Relaxed point defects in Al5PSi18C20N4 (Pm)

Each is one defect in a periodic cell, named by the atoms that it adds and removes. Nearby atoms may have rearranged, and its site needn't be the most stable one. Unless it was free, the lattice is the bulk crystal's, which may come from another functional.

One interstitial C atom (Al20C81N16P4Si72, charge -2), loosely relaxed in r2SCAN:
193
Lattice="10.667 -6.17 -0.0006 10.667 6.17 -0.0006 -0.0088 0 15.1339" pbc="T T T"
Al 10.713 -6.095 -0.002
Al 10.715 -0.086 -0.001
P 10.317 -3.076 0.131
C 11.939 -3.031 0.241
C 2.73 1.507 1.847
C 5.356 3.085 1.811
C 10.665 3.085 1.814
C 15.972 3.086 1.813
C 2.657 -1.538 1.878
C 7.941 -1.515 1.889
C 13.407 -1.5 1.862
C 8.009 1.536 1.882
C 13.325 1.54 1.878
C 18.612 1.517 1.888
C 8.01 4.635 1.882
C 10.662 -6.141 1.984
C 10.378 -3.083 1.99
C 5.336 0.001 1.97
C 10.663 -0.03 1.986
C 16.007 0.001 1.97
Si 12.35 -3.078 2.106
Si 7.099 -3.085 2.466
Si 4.433 -1.515 2.481
Si 15.121 -1.523 2.489
Si 1.781 0.031 2.48
Si 7.081 0.01 2.504
Si 12.451 -0.03 2.483
Si 17.75 -0.009 2.503
Si 4.448 1.527 2.484
Si 9.788 1.51 2.481
Si 15.101 1.515 2.48
Si 7.135 3.085 2.463
Si 12.458 3.085 2.462
Si 9.787 4.659 2.481
Si 9.697 -4.663 2.558
Si 9.695 -1.504 2.559
N 7.086 -3.085 4.248
N 12.402 -3.084 4.159
N 7.109 3.085 4.244
N 12.432 3.085 4.242
N 9.735 -4.643 4.326
N 4.44 -1.559 4.264
N 15.124 -1.567 4.271
N 9.734 -1.526 4.327
N 1.798 0.007 4.27
N 7.12 0.013 4.288
N 12.464 -0.005 4.272
N 17.789 -0.013 4.288
N 4.452 1.568 4.267
N 9.779 1.563 4.267
N 15.106 1.559 4.264
N 9.78 4.607 4.266
Al 11.56 -4.596 4.936
Al 14.158 -3.084 4.922
Al 11.56 -1.573 4.937
Al 8.87 -3.085 4.999
Al 16.888 -1.551 4.98
Al 6.221 -1.536 4.978
Al 3.566 0.013 4.969
Al 8.889 0.02 5.009
Al 14.233 -0.014 4.97
Al 19.557 -0.02 5.008
Al 11.564 1.53 4.97
Al 16.888 1.535 4.977
Al 6.218 1.552 4.979
Al 8.888 3.085 4.98
Al 14.213 3.084 4.979
Al 11.564 4.64 4.969
C 11.567 -4.626 6.92
C 14.228 -3.086 6.913
C 6.234 -1.544 6.94
C 11.566 -1.546 6.921
C 16.909 -1.544 6.936
C 3.574 -0.001 6.932
C 14.241 -0.002 6.933
C 6.241 1.543 6.936
C 11.571 1.542 6.934
C 16.901 1.542 6.939
C 8.901 3.085 6.941
C 14.232 3.084 6.941
C 11.571 4.627 6.933
C 8.889 -3.086 6.956
C 8.901 0.006 6.958
C 19.568 -0.007 6.957
Si 5.346 -3.086 7.547
Si 10.678 -3.086 7.538
Si 2.682 -1.539 7.543
Si 13.342 -1.546 7.53
Si 0.017 0.003 7.539
Si 5.348 0.002 7.543
Si 10.684 -0.005 7.54
Si 16.015 -0.004 7.542
Si 2.675 1.543 7.53
Si 13.348 1.536 7.543
Si 5.344 3.084 7.524
Si 10.683 3.084 7.542
Si 8.011 -4.633 7.554
Si 8.011 -1.54 7.554
Si 8.016 1.544 7.553
Si 8.016 4.625 7.554
C 13.35 -1.544 9.446
C 0.023 0 9.449
C 2.684 1.54 9.446
C 5.365 3.083 9.425
C 8.013 -4.636 9.464
C 5.348 -3.087 9.462
C 10.677 -3.087 9.453
C 2.687 -1.538 9.456
C 8.013 -1.538 9.464
C 5.355 0.002 9.452
C 10.69 -0.004 9.45
C 16.022 -0.005 9.452
C 8.026 1.54 9.458
C 13.354 1.534 9.456
C 10.69 3.083 9.457
C 8.026 4.628 9.46
Si 14.261 -3.087 10.028
Si 11.571 -4.628 10.066
Si 8.897 -3.087 10.063
Si 6.237 -1.539 10.071
Si 11.57 -1.547 10.068
Si 16.916 -1.547 10.056
Si 3.581 0.006 10.068
Si 8.919 -0.001 10.074
Si 14.248 -0.01 10.068
Si 19.587 -0.001 10.074
Si 6.25 1.545 10.056
Si 11.576 1.535 10.067
Si 16.904 1.536 10.071
Si 8.91 3.084 10.065
Si 14.233 3.083 10.061
Si 11.576 4.632 10.066
C 14.29 -3.088 11.888
C 6.266 1.542 11.949
C 11.569 -4.621 11.969
C 8.878 -3.087 11.953
C 11.567 -1.554 11.972
C 6.235 -1.537 11.976
C 16.931 -1.544 11.95
C 3.595 0.009 11.976
C 8.93 -0.006 11.98
C 14.261 -0.013 11.976
C 19.597 0.004 11.981
C 11.582 1.53 11.97
C 16.901 1.534 11.976
C 8.915 3.083 11.962
C 14.225 3.083 11.96
C 11.582 4.635 11.969
Si 12.529 -3.088 12.521
Si 9.784 -4.594 12.6
Si 7.101 -3.086 12.583
Si 4.455 -1.552 12.587
Si 9.78 -1.577 12.6
Si 15.161 -1.568 12.577
Si 1.815 0.018 12.596
Si 7.152 0.006 12.592
Si 12.483 -0.022 12.598
Si 17.819 -0.007 12.592
Si 9.807 1.548 12.592
Si 15.121 1.549 12.587
Si 4.498 1.565 12.573
Si 7.136 3.085 12.566
Si 12.444 3.083 12.572
Si 9.807 4.619 12.59
C 12.875 -3.098 14.285
C 7.209 0.02 14.45
C 9.654 -4.524 14.488
C 6.984 -3.086 14.524
C 4.426 -1.647 14.489
C 9.637 -1.642 14.484
C 15.237 -1.619 14.47
C 1.896 0.021 14.455
C 12.563 -0.024 14.452
C 17.879 -0.018 14.451
C 4.58 1.615 14.464
C 9.8 1.629 14.496
C 15.094 1.645 14.488
C 7.088 3.085 14.501
C 12.367 3.082 14.507
C 9.8 4.536 14.495
Si 2.654 -1.53 15.106
Si 7.926 -1.513 15.111
Si 13.445 -1.543 15.071
Al 5.389 -0.009 15.124
Al 16.055 0.006 15.124
Si 2.805 1.528 15.06
Si 8.021 1.536 15.103
Si 13.321 1.524 15.104
Si 18.601 1.515 15.11
P 5.364 3.087 15.066
P 10.642 3.082 15.081
P 15.939 3.083 15.083
Si 8.021 4.634 15.102

One interstitial C atom (Al20C81N16P4Si72, charge +1, atomic moments summing to 0.6 μB), loosely relaxed in r2SCAN:
193
Lattice="10.667 -6.17 -0.0006 10.667 6.17 -0.0006 -0.0088 0 15.1339" pbc="T T T"
C 5.333 -3.081 1.824
C 10.651 -3.085 1.796
C 5.338 3.089 1.801
C 10.667 3.082 1.823
C 8.01 -4.629 1.894
C 2.672 -1.542 1.895
C 8.003 -1.542 1.89
C 13.342 -1.538 1.867
C 16.026 0.03 1.932
C 2.671 1.538 1.878
C 8.007 1.537 1.892
C 13.339 1.537 1.889
C 8.007 4.63 1.891
C 0.009 -0.002 1.977
C 5.343 -0.002 1.969
C 10.676 -0.004 1.973
Si 12.432 -3.085 2.413
Si 15.139 -1.487 2.412
Si 9.784 -4.649 2.494
Si 7.127 -3.087 2.479
Si 4.448 -1.521 2.494
Si 9.777 -1.523 2.489
Si 1.771 -0.002 2.506
Si 7.106 -0.003 2.504
Si 12.44 -0.004 2.502
Si 17.776 0.004 2.499
Si 4.454 1.517 2.463
Si 9.784 1.518 2.495
Si 15.119 1.528 2.484
Si 7.131 3.083 2.471
Si 12.46 3.081 2.479
Si 9.784 4.645 2.494
N 12.384 -3.084 4.178
N 15.163 -1.501 4.172
N 9.785 -4.609 4.277
N 7.099 -3.089 4.256
N 4.447 -1.553 4.276
N 9.771 -1.566 4.268
N 1.8 0.002 4.291
N 7.126 -0.004 4.286
N 12.469 -0.013 4.29
N 17.801 -0.002 4.284
N 4.446 1.578 4.261
N 9.781 1.554 4.275
N 15.118 1.565 4.265
N 7.103 3.08 4.251
N 12.434 3.08 4.256
N 9.782 4.605 4.275
Al 14.2 -3.005 4.666
Al 11.568 -4.626 4.985
Al 8.881 -3.089 4.993
Al 6.227 -1.547 4.99
Al 11.547 -1.545 4.983
Al 16.899 -1.545 4.971
Al 3.566 0.005 4.99
Al 8.9 -0.006 4.988
Al 14.245 0.002 4.976
Al 19.573 -0.002 4.984
Al 6.237 1.539 4.982
Al 11.56 1.535 4.992
Al 16.893 1.537 4.986
Al 8.888 3.079 4.992
Al 14.218 3.085 4.986
Al 11.561 4.626 4.989
C 13.943 -2.569 6.472
C 16.883 -1.573 6.948
C 8.885 -0.009 6.948
C 19.564 -0.003 6.945
C 14.22 0.071 6.949
C 6.294 1.475 6.945
C 16.887 1.519 6.949
C 14.226 3.088 6.947
C 11.583 -4.618 6.965
C 8.886 -3.102 6.956
C 6.231 -1.571 6.952
C 11.45 -1.497 6.953
C 3.579 -0.048 6.957
C 11.547 1.552 6.957
C 8.887 3.079 6.956
C 11.561 4.629 6.954
C 14.468 -3.491 7.26
Si 10.655 -3.083 7.577
Si 8.005 -1.555 7.562
Si 13.16 -1.319 7.564
Si 5.36 -0.038 7.575
Si 10.618 0.03 7.57
Si 15.994 -0.016 7.57
Si 8.039 1.512 7.563
Si 18.664 1.529 7.56
Si 13.321 1.585 7.568
Si 10.663 3.091 7.563
Si 16.003 3.065 7.561
Si 8.013 4.628 7.558
Si 13.333 4.598 7.566
Si 10.662 6.165 7.563
Si 2.611 1.347 7.707
Si 5.562 2.999 7.65
C 13.323 -1.551 9.434
C 10.665 -3.099 9.485
C 8.002 -1.549 9.474
C 5.337 -0.014 9.481
C 10.665 -0.002 9.476
C 16.001 -0.018 9.472
C 8.007 1.526 9.475
C 13.329 1.533 9.474
C 18.665 1.527 9.47
C 5.362 3.067 9.52
C 10.664 3.08 9.475
C 15.998 3.071 9.474
C 8 4.622 9.47
C 13.334 4.614 9.476
C 10.665 6.16 9.472
C 2.644 1.484 9.557
Si 11.531 -4.649 10.12
Si 8.878 -3.096 10.078
Si 14.214 -3.105 10.065
Si 6.227 -1.558 10.087
Si 11.542 -1.549 10.086
Si 16.902 -1.539 10.102
Si 3.571 -0.039 10.124
Si 8.897 -0.011 10.094
Si 14.231 -0.005 10.081
Si 19.561 -0.009 10.084
Si 6.241 1.51 10.11
Si 11.552 1.538 10.087
Si 16.89 1.53 10.081
Si 8.885 3.077 10.077
Si 14.218 3.073 10.081
Si 11.554 4.62 10.085
C 11.547 -4.641 12.006
C 8.874 -3.095 11.973
C 14.208 -3.09 11.961
C 6.224 -1.55 11.991
C 11.557 -1.545 11.983
C 16.894 -1.545 11.994
C 3.576 -0.018 12.014
C 8.905 -0.008 11.997
C 14.236 -0.009 11.984
C 19.573 -0.008 11.989
C 6.229 1.526 11.999
C 11.555 1.536 11.987
C 16.89 1.529 11.985
C 8.877 3.078 11.972
C 14.209 3.078 11.973
C 11.557 4.624 11.988
Si 9.772 -4.621 12.603
Si 7.096 -3.095 12.587
Si 12.427 -3.092 12.582
Si 4.449 -1.572 12.607
Si 9.776 -1.566 12.593
Si 15.113 -1.564 12.589
Si 1.794 -0.011 12.616
Si 7.133 -0.013 12.615
Si 12.461 -0.003 12.602
Si 17.802 -0.005 12.607
Si 4.447 1.549 12.594
Si 9.779 1.552 12.597
Si 15.111 1.553 12.59
Si 7.102 3.078 12.588
Si 12.43 3.079 12.588
Si 9.779 4.605 12.596
C 9.763 -4.524 14.496
C 7.025 -3.092 14.523
C 12.357 -3.09 14.514
C 4.435 -1.66 14.503
C 9.765 -1.657 14.49
C 15.103 -1.656 14.487
C 1.883 -0.008 14.476
C 7.218 -0.007 14.476
C 12.549 -0.001 14.463
C 17.892 -0.004 14.467
C 4.435 1.65 14.49
C 9.768 1.648 14.498
C 15.099 1.652 14.488
C 7.03 3.08 14.518
C 12.359 3.08 14.523
C 9.768 4.512 14.498
Si 7.999 -4.632 15.123
P 10.622 -3.09 15.079
P 15.97 -3.09 15.079
Si 7.997 -1.549 15.12
Si 13.33 -1.543 15.1
Al 0.023 -0.004 15.128
Al 5.359 -0.005 15.121
Al 10.691 -0.005 15.123
Al 16.033 0.008 15.099
Si 2.665 1.536 15.108
Si 8 1.536 15.12
Si 13.332 1.538 15.116
P 10.631 3.081 15.093
P 15.965 3.081 15.094
Si 8 4.624 15.118
Si 13.333 4.622 15.123

One interstitial C atom (Al20C81N16P4Si72, charge +3, atomic moments summing to 0.5 μB), relaxed in r2SCAN:
193
Lattice="10.667 -6.17 -0.0006 10.667 6.17 -0.0006 -0.0088 0 15.1339" pbc="T T T"
C 10.656 -3.085 1.793
C 15.995 -3.085 1.806
C 10.661 3.085 1.81
C 15.994 3.084 1.815
C 2.668 -1.543 1.88
C 7.997 -1.54 1.88
C 13.337 -1.535 1.862
C 18.667 -1.54 1.879
C 2.67 1.534 1.863
C 8 1.539 1.88
C 13.335 1.542 1.88
C 18.664 1.539 1.879
C 0.003 -0.001 1.964
C 5.338 -0.003 1.964
C 10.67 0 1.963
C 16.005 0.002 1.964
Si 12.455 -3.086 2.403
Si 9.772 -4.648 2.461
Si 7.119 -3.086 2.461
Si 4.444 -1.525 2.478
Si 9.772 -1.523 2.461
Si 15.112 -1.518 2.46
Si 1.769 -0.004 2.474
Si 7.1 0 2.491
Si 12.436 0.003 2.474
Si 17.767 -0.001 2.491
Si 4.445 1.517 2.461
Si 9.776 1.523 2.475
Si 15.111 1.524 2.478
Si 7.122 3.084 2.458
Si 12.454 3.084 2.461
Si 9.776 4.646 2.475
N 7.094 -3.086 4.245
N 12.426 -3.086 4.177
N 7.092 3.084 4.242
N 12.427 3.084 4.247
N 9.769 -4.606 4.255
N 4.441 -1.562 4.265
N 9.769 -1.566 4.255
N 15.106 -1.556 4.255
N 1.796 -0.002 4.272
N 7.125 0 4.282
N 12.463 0.001 4.272
N 17.792 -0.002 4.281
N 4.439 1.555 4.256
N 9.775 1.559 4.263
N 15.108 1.56 4.264
N 9.775 4.609 4.263
Al 11.552 -4.63 4.872
Al 14.208 -3.086 4.874
Al 11.552 -1.542 4.872
Al 8.868 -3.086 4.96
Al 6.22 -1.543 4.968
Al 16.888 -1.543 4.958
Al 3.569 -0.008 4.957
Al 8.898 0.001 4.959
Al 14.236 0.006 4.956
Al 19.565 -0.003 4.958
Al 6.221 1.541 4.959
Al 11.552 1.542 4.957
Al 16.887 1.541 4.968
Al 8.876 3.084 4.964
Al 14.212 3.084 4.971
Al 11.552 4.626 4.957
C 11.667 -4.428 6.883
C 8.847 -3.086 6.937
C 12.453 -3.084 6.852
C 14.007 -3.087 6.887
C 11.666 -1.743 6.883
C 6.222 -1.546 6.936
C 16.86 -1.546 6.932
C 3.577 -0.036 6.933
C 8.909 -0.024 6.933
C 14.245 0.034 6.932
C 19.575 0.022 6.932
C 6.193 1.544 6.933
C 11.569 1.52 6.932
C 16.889 1.544 6.935
C 8.883 3.084 6.933
C 14.22 3.084 6.939
C 11.568 4.648 6.932
Si 5.332 -3.086 7.555
Si 7.975 -1.539 7.563
Si 5.35 -0.022 7.562
Si 16.017 0.02 7.561
Si 10.638 0.055 7.597
Si 8.001 1.547 7.553
Si 18.642 1.537 7.562
Si 13.343 1.564 7.563
Si 5.385 3.084 7.596
Si 10.653 3.083 7.554
Si 8.002 4.619 7.553
Si 13.343 4.604 7.563
Si 10.637 6.112 7.597
Si 10.501 -3.087 7.663
Si 13.415 -1.394 7.666
Si 2.748 1.392 7.666
C 5.331 -3.087 9.464
C 10.651 -3.086 9.497
C 15.987 -3.086 9.464
C 2.668 -1.541 9.465
C 7.996 -1.543 9.464
C 13.339 -1.528 9.496
C 18.664 -1.538 9.454
C 0.006 0.006 9.461
C 5.333 -0.006 9.461
C 10.673 -0.009 9.461
C 16.001 0.003 9.461
C 2.671 1.525 9.497
C 7.997 1.535 9.455
C 13.336 1.538 9.465
C 18.663 1.539 9.464
C 10.665 3.083 9.457
Si 11.55 -4.638 10.103
Si 8.852 -3.086 10.103
Si 14.223 -3.086 10.096
Si 6.218 -1.548 10.084
Si 11.55 -1.535 10.103
Si 16.891 -1.529 10.081
Si 3.577 -0.028 10.115
Si 8.882 -0.005 10.086
Si 14.245 0.025 10.114
Si 19.549 0.002 10.085
Si 6.224 1.527 10.082
Si 11.564 1.548 10.083
Si 16.885 1.545 10.083
Si 8.88 3.084 10.069
Si 14.222 3.084 10.077
Si 11.564 4.619 10.083
C 11.554 -4.633 11.98
C 8.868 -3.086 11.975
C 14.207 -3.086 11.967
C 6.22 -1.541 11.979
C 11.554 -1.54 11.98
C 16.889 -1.541 11.972
C 3.573 -0.005 11.997
C 8.904 0.001 11.98
C 14.24 0.003 11.996
C 19.571 -0.003 11.979
C 6.222 1.539 11.973
C 11.553 1.539 11.974
C 16.887 1.539 11.978
C 8.873 3.084 11.957
C 14.208 3.084 11.965
C 11.553 4.629 11.973
Si 9.771 -4.615 12.592
Si 7.088 -3.086 12.588
Si 12.427 -3.086 12.583
Si 4.446 -1.564 12.599
Si 9.771 -1.557 12.592
Si 15.115 -1.557 12.592
Si 1.794 -0.007 12.603
Si 7.126 -0.003 12.6
Si 12.461 0.005 12.603
Si 17.793 0.001 12.599
Si 4.448 1.555 12.593
Si 9.775 1.56 12.588
Si 15.113 1.563 12.598
Si 7.096 3.084 12.577
Si 12.43 3.084 12.58
Si 9.775 4.608 12.588
C 9.762 -4.52 14.483
C 7.018 -3.086 14.515
C 12.354 -3.086 14.505
C 4.432 -1.655 14.492
C 9.762 -1.651 14.484
C 15.101 -1.653 14.483
C 1.879 -0.004 14.459
C 7.215 -0.001 14.46
C 12.546 0.003 14.459
C 17.882 0 14.459
C 4.434 1.652 14.484
C 9.764 1.653 14.485
C 15.099 1.653 14.491
C 7.024 3.084 14.508
C 12.356 3.084 14.51
C 9.764 4.515 14.485
Si 7.992 -4.627 15.107
P 10.622 -3.086 15.07
P 15.964 -3.086 15.076
Si 2.663 -1.545 15.108
Si 7.992 -1.544 15.107
Si 13.33 -1.539 15.095
Al 0.02 -0.002 15.113
Al 5.357 -0.002 15.115
Al 10.687 0.001 15.113
Al 16.024 0.001 15.114
Si 2.663 1.538 15.095
Si 7.994 1.541 15.106
Si 13.329 1.544 15.107
P 10.628 3.084 15.079
P 15.96 3.084 15.088
Si 7.994 4.627 15.106

One interstitial C atom (Al20C81N16P4Si72, charge -1, atomic moments summing to 0.5 μB), loosely relaxed in r2SCAN:
193
Lattice="10.667 -6.17 -0.0006 10.667 6.17 -0.0006 -0.0088 0 15.1339" pbc="T T T"
Al 10.713 -6.12 -0.001
Al 10.71 -0.049 -0.001
P 10.275 -3.077 0.135
C 11.933 -3.058 0.235
C 2.715 1.509 1.847
C 5.349 3.085 1.805
C 10.663 3.085 1.814
C 15.971 3.085 1.812
C 7.939 -1.516 1.891
C 13.387 -1.503 1.855
C 18.673 -1.537 1.881
C 8.006 1.537 1.881
C 13.324 1.539 1.877
C 18.608 1.517 1.891
C 13.323 4.631 1.877
C 10.659 -6.143 1.983
C 10.379 -3.084 1.988
C 5.33 0.003 1.967
C 10.659 -0.027 1.984
C 15.999 -0.002 1.966
Si 12.351 -3.081 2.157
Si 7.095 -3.085 2.473
Si 4.432 -1.516 2.483
Si 15.115 -1.525 2.487
Si 1.774 0.021 2.486
Si 7.077 0.013 2.507
Si 12.442 -0.02 2.488
Si 17.745 -0.013 2.506
Si 4.444 1.527 2.485
Si 9.782 1.513 2.486
Si 15.1 1.516 2.483
Si 7.132 3.085 2.465
Si 12.455 3.085 2.465
Si 9.783 4.656 2.486
Si 9.69 -4.669 2.562
Si 9.69 -1.5 2.563
N 12.398 -3.085 4.152
N 7.102 3.085 4.242
N 12.43 3.085 4.242
N 9.733 -4.642 4.324
N 7.085 -3.085 4.251
N 4.438 -1.559 4.263
N 15.115 -1.568 4.264
N 9.733 -1.528 4.325
N 1.795 0.006 4.269
N 7.117 0.013 4.288
N 12.462 -0.006 4.271
N 17.785 -0.014 4.287
N 4.445 1.568 4.262
N 9.776 1.563 4.267
N 15.105 1.558 4.263
N 9.777 4.607 4.267
Al 11.556 -4.601 4.942
Al 14.157 -3.085 4.926
Al 11.556 -1.57 4.942
Al 8.867 -3.085 5.005
Al 16.882 -1.552 4.98
Al 6.219 -1.536 4.98
Al 3.563 0.01 4.972
Al 8.885 0.02 5.011
Al 14.231 -0.011 4.973
Al 19.553 -0.02 5.01
Al 11.561 1.532 4.973
Al 16.886 1.535 4.979
Al 6.214 1.551 4.979
Al 8.884 3.085 4.981
Al 14.212 3.084 4.98
Al 11.562 4.638 4.972
C 11.567 -4.625 6.922
C 14.226 -3.086 6.913
C 6.235 -1.544 6.941
C 11.567 -1.547 6.923
C 16.907 -1.544 6.935
C 3.574 0 6.933
C 14.241 -0.001 6.933
C 6.24 1.543 6.935
C 11.57 1.542 6.935
C 16.902 1.542 6.94
C 8.9 3.085 6.941
C 14.232 3.084 6.94
C 11.57 4.627 6.934
C 8.891 -3.086 6.959
C 8.901 0.005 6.959
C 19.569 -0.007 6.957
Si 5.346 -3.086 7.546
Si 10.679 -3.086 7.539
Si 2.681 -1.54 7.542
Si 13.342 -1.545 7.53
Si 0.017 0.002 7.54
Si 5.348 0.002 7.541
Si 10.684 -0.005 7.54
Si 16.015 -0.004 7.541
Si 2.676 1.543 7.53
Si 13.348 1.537 7.542
Si 5.344 3.084 7.523
Si 10.683 3.084 7.543
Si 8.011 -4.633 7.555
Si 8.011 -1.539 7.555
Si 8.015 1.543 7.552
Si 8.015 4.625 7.552
C 13.352 -1.543 9.447
C 2.685 1.54 9.446
C 5.365 3.084 9.426
C 8.015 -4.634 9.466
C 5.35 -3.086 9.461
C 10.68 -3.087 9.457
C 2.687 -1.539 9.455
C 8.015 -1.539 9.466
C 0.024 0.001 9.451
C 5.357 0.001 9.451
C 10.691 -0.004 9.452
C 16.023 -0.004 9.45
C 8.028 1.54 9.458
C 13.354 1.536 9.455
C 10.69 3.083 9.458
C 8.028 4.628 9.458
Si 14.26 -3.086 10.025
Si 16.918 -1.546 10.05
Si 6.251 1.545 10.049
Si 11.573 -4.629 10.062
Si 8.898 -3.086 10.063
Si 6.239 -1.539 10.068
Si 11.573 -1.545 10.064
Si 3.583 0.004 10.063
Si 8.92 -0.001 10.071
Si 14.25 -0.007 10.063
Si 19.587 -0.001 10.071
Si 11.578 1.536 10.064
Si 16.905 1.538 10.068
Si 8.911 3.084 10.061
Si 14.234 3.084 10.057
Si 11.578 4.631 10.063
C 14.286 -3.087 11.893
C 16.935 -1.543 11.946
C 6.269 1.542 11.946
C 11.576 -4.623 11.973
C 8.884 -3.086 11.962
C 11.575 -1.552 11.977
C 6.238 -1.537 11.975
C 3.598 0.007 11.973
C 8.933 -0.006 11.981
C 14.264 -0.01 11.973
C 19.6 0.005 11.981
C 11.583 1.532 11.97
C 16.905 1.535 11.975
C 8.916 3.084 11.96
C 14.227 3.083 11.957
C 11.583 4.635 11.97
Si 12.523 -3.089 12.511
Si 9.79 -4.597 12.596
Si 7.103 -3.086 12.581
Si 4.459 -1.555 12.582
Si 9.788 -1.573 12.596
Si 15.168 -1.564 12.561
Si 1.82 0.011 12.591
Si 7.153 0.004 12.587
Si 12.486 -0.015 12.592
Si 17.82 -0.005 12.587
Si 4.503 1.561 12.56
Si 9.808 1.551 12.587
Si 15.125 1.552 12.582
Si 7.137 3.085 12.561
Si 12.448 3.083 12.57
Si 9.809 4.618 12.587
C 12.848 -3.098 14.313
C 7.214 0.02 14.447
C 17.883 -0.019 14.447
C 9.668 -4.534 14.496
C 6.995 -3.086 14.524
C 4.431 -1.648 14.486
C 9.657 -1.629 14.495
C 15.241 -1.621 14.456
C 1.904 0.021 14.454
C 12.569 -0.027 14.454
C 4.58 1.617 14.455
C 9.798 1.637 14.492
C 15.097 1.645 14.486
C 7.086 3.086 14.499
C 12.367 3.082 14.507
C 9.799 4.533 14.492
Si 2.661 -1.537 15.106
Si 7.929 -1.509 15.117
Si 13.493 -1.51 15.081
Al 5.393 -0.014 15.121
Al 16.059 0.011 15.121
Si 2.836 1.5 15.075
Si 8.021 1.538 15.105
Si 13.327 1.532 15.106
Si 18.601 1.511 15.117
P 5.368 3.084 15.065
P 10.642 3.085 15.083
P 15.942 3.083 15.083
Si 8.023 4.632 15.105
